Relaxed point defects in Sc2Sn3Br12 (Ia-3d)

Each is one defect in a periodic cell, named by the atoms that it adds and removes. Nearby atoms may have rearranged, and its site needn't be the most stable one. Unless it was free, the lattice is the bulk crystal's, which may come from another functional.

In in place of one Sn atom (Br48InSc8Sn11, charge +1), relaxed in r2SCAN+rVV10:
68
Lattice="7.9316 7.9316 -7.9316 7.9316 7.9316 7.9316 7.9316 -7.9316 -7.9316" pbc="T T T"
Br 15.963 0.742 -13.044
Br 17.408 3.546 -11.189
Br 12.449 1.549 -11.095
Br 10.967 4.539 -9.493
Br 10.282 -0.569 -8.923
Br 14.925 2.394 -8.621
Br 8.909 -5.574 -8.381
Br 16.776 5.54 -8.416
Sc 15.767 -0.04 -8.154
Sn 11.885 2.085 -7.994
Sn 20.042 6.158 -7.776
Sc 8.074 7.852 -7.788
Br 8.779 2.409 -7.403
Br 13.393 -0.577 -7.069
Br 10.547 7.163 -7.027
Br 18.261 8.552 -7.021
Br 18.877 3.298 -6.435
Br 12.813 4.436 -6.426
Br 11.023 -3.277 -6.319
Sn 16.016 4.049 -6.039
Sn 8.235 -3.715 -5.683
Br 16.462 0.778 -5.701
Br 8.513 -0.856 -5.539
Br 15.25 7.025 -5.54
Br 11.243 1.54 -4.978
Br 20.36 6.339 -4.864
Br 12.169 9.517 -4.778
Br 6.334 3.023 -4.508
Br 17.37 10.985 -4.546
Br 9.473 5.039 -4.409
Sn 14.01 -0.019 -4.275
In 10.338 7.606 -4.239
Sc 11.96 3.822 -3.988
Sn 17.79 8.049 -3.983
Sn 6.025 0.051 -3.859
Sc 11.904 -3.749 -3.849
Br 17.343 4.81 -3.464
Br 6.325 -2.994 -3.382
Br 14.299 2.904 -3.35
Br 12.568 6.33 -3.272
Br 3.313 1.46 -3.067
Br 11.554 -1.323 -2.902
Br 15.233 8.873 -2.491
Br 8.497 0.859 -2.427
Br 6.985 6.775 -2.378
Sn 15.789 11.868 -1.956
Sn 7.86 4.06 -1.788
Br 11.019 3.359 -1.577
Br 10.144 8.356 -1.628
Br 4.652 4.418 -1.531
Br 12.849 11.364 -1.522
Br 5.522 -0.562 -0.971
Br 14.95 5.479 -0.626
Br 13.581 0.639 -0.362
Sn 3.878 1.983 -0.202
Sc 15.798 7.931 -0.093
Sc 7.918 0.023 0.005
Sn 12.118 5.757 0.139
Br 8.824 5.522 0.483
Br 6.956 2.413 0.617
Br 15.017 13.398 0.68
Br 13.378 8.453 0.816
Br 12.841 3.421 1.571
Br 11.271 6.355 2.991
Br 6.406 4.879 3.337
Sc 11.859 3.991 3.95
Sc 11.814 11.811 3.907
Br 8.428 7.05 5.605

In in place of one Sn atom (Br48InSc8Sn11, atomic moments summing to 0.8 μB), relaxed in r2SCAN+rVV10:
68
Lattice="7.9316 7.9316 -7.9316 7.9316 7.9316 7.9316 7.9316 -7.9316 -7.9316" pbc="T T T"
Br 15.578 0.94 -13.283
Br 17.423 3.352 -11.23
Br 12.454 1.537 -11.077
Br 10.984 4.539 -9.511
Br 10.307 -0.58 -8.905
Br 14.91 2.382 -8.573
Br 8.895 -5.503 -8.475
Br 16.757 5.509 -8.446
Sn 11.948 2.099 -7.931
Sn 20.012 6.158 -7.851
Sc 15.829 7.925 -7.921
Sc 8.011 7.956 -7.842
Br 8.778 2.415 -7.401
Br 13.426 -0.593 -7.077
Br 10.423 7.285 -7.054
Br 18.25 8.515 -7.027
Br 18.874 3.32 -6.407
Br 12.781 4.483 -6.41
Br 11.01 -3.331 -6.34
Sn 16.018 4.085 -5.996
Sn 8.163 -3.875 -5.716
Br 16.442 0.795 -5.607
Br 8.504 -0.883 -5.545
Br 15.242 6.99 -5.525
Br 11.291 1.511 -4.974
Br 20.394 6.349 -4.867
Br 12.317 9.505 -4.782
Br 6.344 3.001 -4.55
Br 17.385 10.972 -4.557
Br 9.482 4.86 -4.517
Sn 13.983 -0.016 -4.2
Sc 11.91 3.863 -3.974
In 10.118 7.738 -4.037
Sc 11.927 -3.868 -3.898
Sn 6.034 0.031 -3.881
Sn 17.84 8.061 -3.921
Br 6.35 -3.042 -3.391
Br 14.288 2.93 -3.38
Br 17.371 4.822 -3.443
Br 3.355 1.486 -3.053
Br 12.513 6.302 -3.141
Br 11.461 -1.435 -2.965
Br 15.262 8.861 -2.477
Br 8.49 0.823 -2.431
Br 7.241 6.876 -2.444
Sn 7.969 4.068 -1.9
Sn 15.801 11.917 -1.931
Br 10.965 3.324 -1.568
Br 4.76 4.469 -1.553
Br 12.87 11.368 -1.51
Br 10.28 8.482 -1.152
Br 5.499 -0.588 -0.952
Br 13.496 0.626 -0.635
Br 14.948 5.492 -0.619
Sn 3.892 1.985 -0.131
Sc 7.915 7.896 -0.126
Sc 15.827 7.924 -0.071
Sn 12.096 5.841 0.065
Br 8.813 5.476 0.511
Br 6.977 2.387 0.593
Br 14.999 13.462 0.646
Br 13.398 8.456 0.827
Br 12.83 3.406 1.541
Br 11.289 6.358 2.998
Br 6.415 4.869 3.352
Sc 11.87 3.979 3.923
Sc 11.856 11.837 3.926
Br 8.438 7.052 5.558

In in place of one Sn atom (Br96InSc16Sn23, charge -1), relaxed in r2SCAN+rVV10:
136
Lattice="0 0 -15.8632 0 15.8632 0 15.8632 0 0" pbc="T T T"
Sn 3.906 1.885 -15.776
Sn 11.949 5.905 -15.826
Sn 3.963 9.904 -15.834
Br 7.083 2.436 -15.315
Br 8.834 5.518 -15.299
Br 0.908 10.35 -15.293
Br 14.973 13.475 -15.275
Br 2.414 15.295 -15.08
Br 5.521 7.367 -14.965
Br 10.377 0.564 -14.945
Br 13.442 8.516 -14.944
Br 12.749 3.418 -14.334
Br 3.046 4.552 -14.336
Br 10.98 11.328 -14.312
Br 4.862 12.481 -14.285
Sn 7.923 11.878 -13.867
Sn 0.054 3.885 -13.762
Br 15.204 0.978 -13.498
Br 8.514 8.845 -13.453
Br 7.367 14.977 -13.453
Br 0.566 7.041 -13.44
Br 4.629 1.607 -12.873
Br 11.321 6.391 -12.812
Br 3.43 9.459 -12.804
Br 12.467 14.305 -12.783
Br 9.455 3.05 -12.461
Br 6.408 4.91 -12.471
Br 14.306 10.997 -12.463
Br 1.554 12.684 -12.463
In 1.988 0.002 -11.897
Sn 9.914 0.003 -11.89
Sc 3.984 3.977 -11.937
Sc 11.871 3.977 -11.903
Sn 5.955 7.934 -11.888
Sn 13.947 7.958 -11.889
Sc 3.979 11.888 -11.856
Sc 11.874 11.886 -11.888
Br 1.556 3.185 -11.322
Br 14.303 4.864 -11.329
Br 6.406 10.958 -11.319
Br 9.457 12.81 -11.328
Br 12.462 1.556 -11.009
Br 3.431 6.405 -10.986
Br 11.325 9.47 -10.983
Br 4.63 14.261 -10.923
Br 0.567 8.823 -10.351
Br 7.366 0.887 -10.338
Br 8.515 7.02 -10.338
Br 15.202 14.891 -10.293
Sn 0.053 12.007 -9.993
Sn 7.923 3.987 -9.912
Br 4.861 3.381 -9.506
Br 10.978 4.534 -9.479
Br 3.05 11.315 -9.454
Br 12.755 12.442 -9.458
Br 13.445 7.347 -8.85
Br 5.523 8.497 -8.827
Br 10.372 15.294 -8.842
Br 2.412 0.568 -8.714
Br 14.969 2.389 -8.512
Br 0.909 5.51 -8.496
Br 8.84 10.345 -8.491
Br 7.07 13.424 -8.474
Sn 3.953 5.951 -7.953
Sn 3.938 13.977 -8.03
Sn 11.912 1.975 -7.905
Sc 7.952 7.927 -7.911
Sc 15.849 7.933 -7.925
Sn 11.946 9.95 -7.937
Sc 15.851 15.822 -7.921
Sc 7.956 15.853 -7.917
Br 8.848 2.416 -7.362
Br 7.013 5.497 -7.374
Br 14.93 10.334 -7.346
Br 0.913 13.419 -7.347
Br 5.521 0.566 -7.034
Br 10.359 7.348 -7.016
Br 2.412 8.503 -7.027
Br 13.423 15.288 -6.99
Br 3.058 3.395 -6.381
Br 12.818 4.52 -6.401
Br 4.899 11.313 -6.366
Br 10.991 12.461 -6.374
Sn 7.883 11.899 -5.965
Sn 0.007 3.942 -5.932
Br 0.538 0.905 -5.49
Br 15.298 7.006 -5.502
Br 7.359 8.818 -5.502
Br 8.503 14.947 -5.502
Br 11.316 1.556 -4.88
Br 4.533 6.39 -4.885
Br 3.4 14.317 -4.855
Br 12.472 9.472 -4.849
Br 9.472 4.88 -4.551
Br 6.386 3.042 -4.547
Br 1.552 10.994 -4.537
Br 14.309 12.797 -4.53
Sc 3.985 3.969 -3.961
Sc 11.879 3.982 -3.972
Sn 1.981 7.928 -3.957
Sc 3.978 11.891 -3.968
Sc 11.881 11.881 -3.957
Sn 5.886 15.858 -3.958
Sn 13.886 15.852 -3.967
Sn 9.92 7.909 -3.947
Br 14.308 3.07 -3.398
Br 1.557 4.866 -3.387
Br 9.471 10.986 -3.38
Br 6.384 12.811 -3.375
Br 3.399 1.543 -3.068
Br 12.47 6.391 -3.081
Br 11.317 14.307 -3.05
Br 4.53 9.47 -3.039
Br 8.509 0.91 -2.425
Br 7.359 7.046 -2.425
Br 15.298 8.853 -2.425
Br 0.538 14.954 -2.435
Sn 0.017 11.922 -1.981
Sn 7.883 3.937 -1.933
Br 10.991 3.401 -1.553
Br 4.903 4.546 -1.558
Br 12.819 11.342 -1.528
Br 3.056 12.465 -1.543
Br 13.424 0.576 -0.939
Br 2.41 7.356 -0.9
Br 10.357 8.518 -0.913
Br 5.527 15.295 -0.898
Br 0.923 2.444 -0.581
Br 14.926 5.525 -0.577
Br 7.011 10.369 -0.552
Br 8.853 13.444 -0.564
Sc 7.962 0.005 -0.01
Sc 15.848 0.046 -0.006
Sc 7.949 7.939 -0.017
Sc 15.844 7.927 -0.004
Sn 11.914 13.884 -0.016
